Relaxed crystal structures

Cd2Sc2O5 (P-3m1), relaxed in r2SCAN:
{"group": "P-3m1", "cell": {"a": 3.25, "c": 12.859}, "sites": [["Cd", "2d", "1/3", "2/3", 0.1081], ["Sc", "2c", 0, 0, 0.3259], ["O", "1a", 0, 0, 0], ["O", "2d", "1/3", "2/3", 0.3813], ["O", "2d", "1/3", "2/3", 0.7823]]}

Cd2Sc2O5 (Cmcm), relaxed in r2SCAN:
{"group": "Cmcm", "cell": {"a": 3.117, "b": 10.62, "c": 13.226}, "sites": [["Cd", "4a", 0, 0, 0], ["Cd", "4c", 0, 0.5136, 0.25], ["Sc", "8f", 0, 0.2639, 0.1134], ["O", "4c", 0, 0.1705, 0.25], ["O", "8f", 0, 0.3434, 0.5481], ["O", "8f", 0, 0.1056, 0.6444]]}

Cd2Sc2O5 (C2/m), relaxed in r2SCAN:
{"group": "C2/m", "cell": {"a": 11.295, "b": 3.197, "c": 7.81, "beta": 123.67}, "sites": [["Sc", "4i", 0.2087, 0, 0.7978], ["Cd", "4i", 0.4112, 0, 0.6395], ["O", "2c", 0, 0, 0.5], ["O", "4i", 0.2156, 0, 0.3022], ["O", "4i", 0.3647, 0, 0.1096]]}

Cd2Sc2O5 (P-3), relaxed in r2SCAN:
{"group": "P-3", "cell": {"a": 5.512, "c": 12.779}, "sites": [["Sc", "2d", "1/3", "2/3", 0.0341], ["Sc", "2c", 0, 0, 0.1665], ["Sc", "2d", "1/3", "2/3", 0.8059], ["Cd", "6g", 0.3259, -0.0167, 0.3888], ["O", "6g", 0.3612, 0.0329, 0.0902], ["O", "6g", 0.3237, 0.2924, 0.277], ["O", "1b", 0, 0, 0.5], ["O", "2d", "1/3", "2/3", 0.5005]]}

Cd2Sc2O5 (C2/m), relaxed in r2SCAN:
{"group": "C2/m", "cell": {"a": 44.917, "b": 6.438, "c": 6.493, "beta": 90.12}, "sites": [["Sc", "2a", 0, 0, 0], ["Sc", "2c", 0, 0, 0.5], ["Sc", "8j", 0.049, 0.2506, 0.2508], ["Sc", "4i", 0.0985, 0.5, 0.0046], ["Sc", "4i", 0.0988, 0.5, 0.4966], ["Sc", "8j", 0.1455, 0.2464, 0.7534], ["Sc", "4i", 0.1966, 0, 0.0145], ["Cd", "4i", 0.0251, 0.5, 0.7502], ["Cd", "4i", 0.0727, 0, 0.7502], ["Cd", "4i", 0.1232, 0, 0.2524], ["Cd", "4i", 0.1965, 0, 0.4965], ["Cd", "4i", 0.1932, 0.5, 0.0185], ["Cd", "4i", 0.1944, 0.5, 0.4828], ["Cd", "8j", 0.2517, 0.2475, 0.2497], ["O", "8j", 0.0022, 0.2155, 0.2502], ["O", "4i", 0.0514, 0.5, 0.0366], ["O", "4i", 0.0519, 0.5, 0.4661], ["O", "4i", 0.0467, 0, 0.0362], ["O", "4i", 0.0466, 0, 0.4649], ["O", "8j", 0.1, 0.2845, 0.7515], ["O", "8j", 0.0957, 0.284, 0.2513], ["O", "4i", 0.1508, 0, 0.9706], ["O", "4i", 0.1468, 0, 0.5461], ["O", "4i", 0.1442, 0.5, 0.9627], ["O", "4i", 0.1457, 0.5, 0.5447], ["O", "8j", 0.2, 0.2347, 0.2379], ["O", "8j", 0.1951, 0.2402, 0.7683], ["O", "4i", 0.2449, 0, -0.0072], ["O", "4i", 0.253, 0, 0.4992]]}

Cd2Sc2O5 (C2/m), relaxed in r2SCAN:
{"group": "C2/m", "cell": {"a": 9.142, "b": 31.794, "c": 6.426, "beta": 89.78}, "sites": [["Sc", "2a", 0, 0, 0], ["Sc", "2c", 0, 0, 0.5], ["Sc", "8j", 0.2477, 0.0496, 0.7492], ["Sc", "4g", 0, 0.5973, 0], ["Sc", "4h", 0, 0.5981, 0.5], ["Sc", "8j", 0.2452, 0.1489, 0.7511], ["Sc", "4g", 0, 0.1962, 0], ["Cd", "4i", 0.37, 0, 0.2492], ["Cd", "8j", 0.1322, 0.0992, 0.2488], ["Cd", "4h", 0, 0.1963, 0.5], ["Cd", "4g", 0, 0.6965, 0], ["Cd", "4h", 0, 0.6982, 0.5], ["Cd", "8j", 0.2519, 0.2445, 0.2504], ["O", "4i", 0.2324, 0, 0.9689], ["O", "4i", 0.2321, 0, 0.5297], ["O", "8j", 0.5156, 0.0552, 0.2519], ["O", "8j", 0.9838, 0.0438, 0.2501], ["O", "8j", 0.2699, 0.0981, 0.9685], ["O", "8j", 0.2684, 0.0989, 0.5309], ["O", "8j", 0.9789, 0.1519, 0.2315], ["O", "8j", 0.5185, 0.1437, 0.247], ["O", "8j", 0.2347, 0.1969, 0.9823], ["O", "8j", 0.2559, 0.1981, 0.5266], ["O", "8j", 0.002, 0.2479, 0.2334]]}

Cd2Sc2O5 (Cm), relaxed in r2SCAN:
{"group": "Cm", "cell": {"a": 11.109, "b": 6.439, "c": 26.376, "beta": 97.91}, "sites": [["Sc", "2a", 0.5, 0, 0], ["Sc", "4b", 0.2547, 0.2455, -0.0001], ["Sc", "2a", 0.702, 0, 0.0975], ["Sc", "2a", 0.9016, 0, 0.1956], ["Sc", "4b", 0.6509, 0.2507, 0.1957], ["Sc", "2a", 0.1003, 0, 0.2946], ["Sc", "2a", 0.2997, 0, 0.3929], ["Sc", "4b", 0.05, 0.2501, 0.3932], ["Sc", "2a", 0.4983, 0, 0.4917], ["Sc", "2a", 0.7027, 0, 0.587], ["Sc", "4b", 0.4457, 0.246, 0.591], ["Sc", "2a", 0.9035, 0, 0.6908], ["Cd", "2a", 0.0263, 0, 0.0694], ["Cd", "2a", 0.3774, 0, 0.125], ["Cd", "2a", 0.4256, 0, 0.2691], ["Cd", "2a", 0.7754, 0, 0.32], ["Cd", "2a", 0.8248, 0, 0.4654], ["Cd", "2a", 0.172, 0, 0.5184], ["Cd", "4b", 0.159, 0.2361, 0.6855], ["Cd", "2a", 0.5944, 0, 0.7849], ["Cd", "2a", 0.1022, 0, 0.7936], ["Cd", "4b", 0.8531, 0.2549, 0.7901], ["Cd", "2a", 0.3011, 0, 0.8937], ["Cd", "2a", 0.8058, 0, 0.8986], ["Cd", "4b", 0.5514, 0.2551, 0.8988], ["O", "2a", 0.3489, 0, 0.0394], ["O", "2a", 0.6549, 0, 0.9555], ["O", "2a", 0.8286, 0, 0.0443], ["O", "2a", 0.1657, 0, 0.9542], ["O", "4b", 0.1124, 0.2842, 0.0446], ["O", "4b", 0.8992, 0.2676, 0.9542], ["O", "2a", 0.7474, 0, 0.2356], ["O", "2a", 0.0545, 0, 0.1543], ["O", "2a", 0.2288, 0, 0.2411], ["O", "2a", 0.5734, 0, 0.1493], ["O", "4b", 0.5097, 0.2816, 0.2413], ["O", "4b", 0.2921, 0.282, 0.1491], ["O", "2a", 0.1462, 0, 0.4331], ["O", "2a", 0.4536, 0, 0.3524], ["O", "2a", 0.6275, 0, 0.4386], ["O", "2a", 0.972, 0, 0.3464], ["O", "4b", 0.908, 0.2819, 0.4384], ["O", "4b", 0.6904, 0.2821, 0.3461], ["O", "2a", 0.5539, 0, 0.6305], ["O", "2a", 0.8571, 0, 0.549], ["O", "2a", 0.0301, 0, 0.6373], ["O", "2a", 0.3703, 0, 0.5444], ["O", "4b", 0.3081, 0.29, 0.6359], ["O", "4b", 0.0877, 0.2826, 0.5428], ["O", "2a", 0.2472, 0, 0.7431], ["O", "2a", 0.7572, 0, 0.7364], ["O", "4b", 0.5009, 0.2702, 0.7376], ["O", "2a", 0.9514, 0, 0.847], ["O", "2a", 0.4571, 0, 0.8461], ["O", "4b", 0.2011, 0.2594, 0.8462]]}

Cd2Sc2O5 (Pmn21), relaxed in r2SCAN:
{"group": "Pmn2_1", "cell": {"a": 3.223, "b": 5.534, "c": 13.129}, "sites": [["Cd", "2a", 0, 0.0018, 0], ["Cd", "2a", 0, 0.5101, 0.1209], ["Sc", "2a", 0, 0.0363, 0.732], ["Sc", "2a", 0, 0.4607, 0.384], ["O", "2a", 0, 0.1411, 0.1686], ["O", "2a", 0, 0.2326, 0.5695], ["O", "2a", 0, 0.3759, 0.9561], ["O", "2a", 0, 0.7126, 0.2717], ["O", "2a", 0, 0.7924, 0.8526]]}

Cd2Sc2O5 (Pbam), relaxed in r2SCAN:
{"group": "Pbam", "cell": {"a": 10.413, "b": 13.52, "c": 3.129}, "sites": [["Cd", "2a", 0, 0, 0], ["Cd", "2d", 0, 0.5, 0.5], ["Cd", "4g", 0.2588, 0.3731, 0], ["Sc", "4g", 0.9852, 0.2823, 0], ["Sc", "4h", 0.2326, 0.1236, 0.5], ["O", "4h", 0.3431, 0.4793, 0.5], ["O", "4g", 0.1097, 0.1635, 0], ["O", "4h", 0.0933, 0.3513, 0.5], ["O", "4g", 0.3652, 0.0835, 0], ["O", "4h", 0.3575, 0.2561, 0.5]]}

Cd2Sc2O5 (P-1), relaxed in r2SCAN:
{"group": "P-1", "cell": {"a": 9.134, "b": 6.451, "c": 8.404, "alpha": 100.98, "beta": 105.95, "gamma": 89.67}, "sites": [["Sc", "1a", 0, 0, 0], ["Sc", "1c", 0, 0.5, 0], ["Sc", "2i", 0.3068, 0.7977, 0.1989], ["Sc", "2i", 0.7915, 0.3006, 0.1976], ["Sc", "2i", 0.5969, 0.0951, 0.3874], ["Cd", "2i", 0.3639, 0.2441, -0.0033], ["Cd", "2i", 0.6006, 0.5972, 0.402], ["Cd", "2i", 0.1016, 0.1057, 0.4092], ["Cd", "2i", 0.0967, 0.5988, 0.3879], ["O", "2i", 0.2295, 0.9652, 0.0006], ["O", "2i", 0.231, 0.5304, 0.001], ["O", "2i", 0.5724, 0.285, 0.212], ["O", "2i", 0.5324, 0.8182, 0.2133], ["O", "2i", 0.0271, 0.2922, 0.1797], ["O", "2i", 0.0624, 0.7962, 0.179], ["O", "2i", 0.3598, 0.0687, 0.4027], ["O", "2i", 0.8369, 0.1106, 0.3925], ["O", "2i", 0.3533, 0.6392, 0.4073], ["O", "2i", 0.8485, 0.579, 0.3957]]}

Cd2Sc2O5 (Imma), relaxed in r2SCAN:
{"group": "Imma", "cell": {"a": 6.428, "b": 6.467, "c": 45.286}, "sites": [["Sc", "4a", 0, 0, 0], ["Sc", "8i", 0.2508, 0.25, 0.0487], ["Sc", "8h", 0, 0.504, 0.5982], ["Sc", "8i", 0.2461, 0.25, 0.8552], ["Sc", "4c", 0.25, 0.25, 0.25], ["Cd", "4e", 0, 0.25, 0.5249], ["Cd", "4e", 0, 0.25, 0.9274], ["Cd", "4e", 0, 0.25, 0.122], ["Cd", "8h", 0, 0.0083, 0.1955], ["Cd", "8h", 0, 0.5127, 0.693], ["Cd", "4d", 0.25, 0.25, 0.75], ["O", "8i", 0.2161, 0.25, 0.0023], ["O", "8h", 0, 0.5342, 0.5515], ["O", "8h", 0, 0.0348, 0.0463], ["O", "8i", 0.2842, 0.25, 0.9002], ["O", "8i", 0.2842, 0.25, 0.095], ["O", "8h", 0, 0.961, 0.1469], ["O", "8h", 0, 0.4602, 0.6443], ["O", "8i", 0.2517, 0.25, 0.2043], ["O", "8i", 0.2538, 0.25, 0.8031], ["O", "8h", 0, 0.0221, 0.2497]]}

Cd2Sc2O5 (C2/m), relaxed in r2SCAN:
{"group": "C2/m", "cell": {"a": 45.413, "b": 6.441, "c": 6.492, "beta": 98.44}, "sites": [["Sc", "2a", 0, 0, 0], ["Sc", "2c", 0, 0, 0.5], ["Sc", "8j", 0.049, 0.2506, 0.3002], ["Sc", "4i", 0.0987, 0.5, 0.1057], ["Sc", "4i", 0.0986, 0.5, 0.5976], ["Sc", "8j", 0.1454, 0.2468, 0.9007], ["Sc", "4i", 0.1966, 0, 0.2079], ["Cd", "4i", 0.0251, 0.5, 0.7762], ["Cd", "4i", 0.0727, 0, 0.8237], ["Cd", "4i", 0.1232, 0, 0.3771], ["Cd", "4i", 0.1963, 0, 0.6937], ["Cd", "4i", 0.1945, 0.5, 0.2049], ["Cd", "4i", 0.1936, 0.5, 0.6747], ["Cd", "4e", 0.25, 0.25, 0], ["Cd", "4f", 0.25, 0.25, 0.5], ["O", "8j", 0.0022, 0.2155, 0.2523], ["O", "4i", 0.0515, 0.5, 0.0889], ["O", "4i", 0.0518, 0.5, 0.5186], ["O", "4i", 0.0467, 0, 0.0835], ["O", "4i", 0.0466, 0, 0.5121], ["O", "8j", 0.0999, 0.2844, 0.8541], ["O", "8j", 0.0957, 0.2839, 0.349], ["O", "4i", 0.1512, 0, 0.1241], ["O", "4i", 0.1465, 0, 0.6949], ["O", "4i", 0.1444, 0.5, 0.1086], ["O", "4i", 0.1454, 0.5, 0.6919], ["O", "8j", 0.1995, 0.2364, 0.438], ["O", "8j", 0.1951, 0.24, 0.9608], ["O", "4i", 0.2466, 0, 0.2402], ["O", "4i", 0.2498, 0, 0.7549]]}

Ca2Sc2O5 (C2/m), relaxed in r2SCAN:
{"group": "C2/m", "cell": {"a": 45.138, "b": 6.499, "c": 6.577, "beta": 90.38}, "sites": [["Sc", "2a", 0, 0, 0], ["Sc", "2c", 0, 0, 0.5], ["Sc", "8j", 0.0487, 0.2503, 0.2523], ["Sc", "4i", 0.0983, 0.5, 0.0108], ["Sc", "4i", 0.0982, 0.5, 0.4992], ["Sc", "8j", 0.1445, 0.246, 0.7565], ["Sc", "4i", 0.1966, 0, 0.0117], ["Ca", "4i", 0.0252, 0.5, 0.7518], ["Ca", "4i", 0.0723, 0, 0.7518], ["Ca", "4i", 0.1233, 0, 0.2541], ["Ca", "4i", 0.1958, 0, 0.496], ["Ca", "4i", 0.193, 0.5, 0.0122], ["Ca", "4i", 0.1937, 0.5, 0.484], ["Ca", "8j", 0.2512, 0.2476, 0.2496], ["O", "8j", 0.002, 0.2131, 0.2501], ["O", "4i", 0.0513, 0.5, 0.0418], ["O", "4i", 0.0515, 0.5, 0.4649], ["O", "4i", 0.0465, 0, 0.0402], ["O", "4i", 0.0464, 0, 0.4634], ["O", "8j", 0.0995, 0.287, 0.7574], ["O", "8j", 0.0954, 0.2854, 0.2558], ["O", "4i", 0.1508, 0, 0.9685], ["O", "4i", 0.1464, 0, 0.5538], ["O", "4i", 0.1442, 0.5, 0.965], ["O", "4i", 0.1448, 0.5, 0.5499], ["O", "8j", 0.1998, 0.232, 0.2337], ["O", "8j", 0.195, 0.2444, 0.7618], ["O", "4i", 0.245, 0, -0.0043], ["O", "4i", 0.2521, 0, 0.5033]]}

Cd2Sc2O5 (Pbam), relaxed in r2SCAN+rVV10:
{"group": "Pbam", "cell": {"a": 10.382, "b": 13.453, "c": 3.123}, "sites": [["Cd", "2a", 0, 0, 0], ["Cd", "2d", 0, 0.5, 0.5], ["Cd", "4g", 0.2582, 0.3731, 0], ["Sc", "4g", 0.9845, 0.2822, 0], ["Sc", "4h", 0.2321, 0.1234, 0.5], ["O", "4h", 0.3429, 0.4788, 0.5], ["O", "4g", 0.1086, 0.1629, 0], ["O", "4h", 0.0929, 0.3508, 0.5], ["O", "4g", 0.3647, 0.0829, 0], ["O", "4h", 0.3565, 0.2561, 0.5]]}

Cd2Sc2O5 (C2/m), relaxed in r2SCAN+rVV10:
{"group": "C2/m", "cell": {"a": 44.691, "b": 6.425, "c": 6.478, "beta": 90.14}, "sites": [["Sc", "2a", 0, 0, 0], ["Sc", "2c", 0, 0, 0.5], ["Sc", "8j", 0.049, 0.2506, 0.2509], ["Sc", "4i", 0.0986, 0.5, 0.005], ["Sc", "4i", 0.0989, 0.5, 0.497], ["Sc", "8j", 0.1456, 0.2464, 0.7536], ["Sc", "4i", 0.1967, 0, 0.0147], ["Cd", "4i", 0.0251, 0.5, 0.7503], ["Cd", "4i", 0.0727, 0, 0.7504], ["Cd", "4i", 0.1233, 0, 0.2524], ["Cd", "4i", 0.1967, 0, 0.4965], ["Cd", "4i", 0.1938, 0.5, 0.0176], ["Cd", "4i", 0.1944, 0.5, 0.4816], ["Cd", "8j", 0.2517, 0.2474, 0.25], ["O", "8j", 0.0021, 0.2155, 0.2502], ["O", "4i", 0.0514, 0.5, 0.0366], ["O", "4i", 0.0518, 0.5, 0.4662], ["O", "4i", 0.0468, 0, 0.0363], ["O", "4i", 0.0467, 0, 0.465], ["O", "8j", 0.1, 0.2846, 0.7519], ["O", "8j", 0.0959, 0.2838, 0.2516], ["O", "4i", 0.1509, 0, 0.9706], ["O", "4i", 0.1469, 0, 0.5462], ["O", "4i", 0.1445, 0.5, 0.9635], ["O", "4i", 0.1458, 0.5, 0.5443], ["O", "8j", 0.2, 0.2345, 0.238], ["O", "8j", 0.1954, 0.2399, 0.7682], ["O", "4i", 0.2454, 0, -0.0066], ["O", "4i", 0.253, 0, 0.4999]]}

Cd2Sc2O5 (Amm2), relaxed in r2SCAN:
{"group": "Amm2", "cell": {"a": 6.468, "b": 6.436, "c": 45.161}, "sites": [["Sc", "4c", 0.2502, 0, 0], ["Sc", "4d", 0, 0.2503, 0.0489], ["Sc", "4e", 0.5, 0.251, 0.9512], ["Sc", "4c", 0.2456, 0, 0.5984], ["Sc", "4c", 0.2537, 0, 0.4016], ["Sc", "4e", 0.5, 0.2473, 0.145], ["Sc", "4d", 0, 0.2452, 0.855], ["Sc", "4c", 0.2399, 0, 0.1951], ["Cd", "2b", 0.5, 0, 0.5249], ["Cd", "2a", 0, 0, 0.475], ["Cd", "2b", 0.5, 0, 0.0724], ["Cd", "2a", 0, 0, 0.9272], ["Cd", "2a", 0, 0, 0.1229], ["Cd", "2b", 0.5, 0, 0.8775], ["Cd", "4c", 0.23, 0, 0.6935], ["Cd", "4d", 0, 0.2465, 0.2513], ["Cd", "4e", 0.5, 0.2517, 0.2473], ["Cd", "4c", 0.2599, 0, 0.8034], ["Cd", "4c", 0.2665, 0, 0.3071], ["O", "4d", 0, 0.2164, 0.0026], ["O", "4e", 0.5, 0.2155, 0.998], ["O", "4c", 0.2156, 0, 0.5519], ["O", "4c", 0.2143, 0, 0.0467], ["O", "4c", 0.2848, 0, 0.4487], ["O", "4c", 0.2846, 0, 0.9538], ["O", "4e", 0.5, 0.2836, 0.0999], ["O", "4d", 0, 0.2836, 0.0957], ["O", "4d", 0, 0.2844, 0.9003], ["O", "4e", 0.5, 0.2838, 0.905], ["O", "4c", 0.286, 0, 0.1493], ["O", "4c", 0.2905, 0, 0.6449], ["O", "4c", 0.2107, 0, 0.8527], ["O", "4c", 0.2101, 0, 0.3559], ["O", "4d", 0, 0.2185, 0.196], ["O", "4e", 0.5, 0.2262, 0.1935], ["O", "4e", 0.5, 0.2511, 0.7968], ["O", "4d", 0, 0.2553, 0.8036], ["O", "4c", 0.2497, 0, 0.2421], ["O", "4c", 0.2436, 0, 0.7445]]}
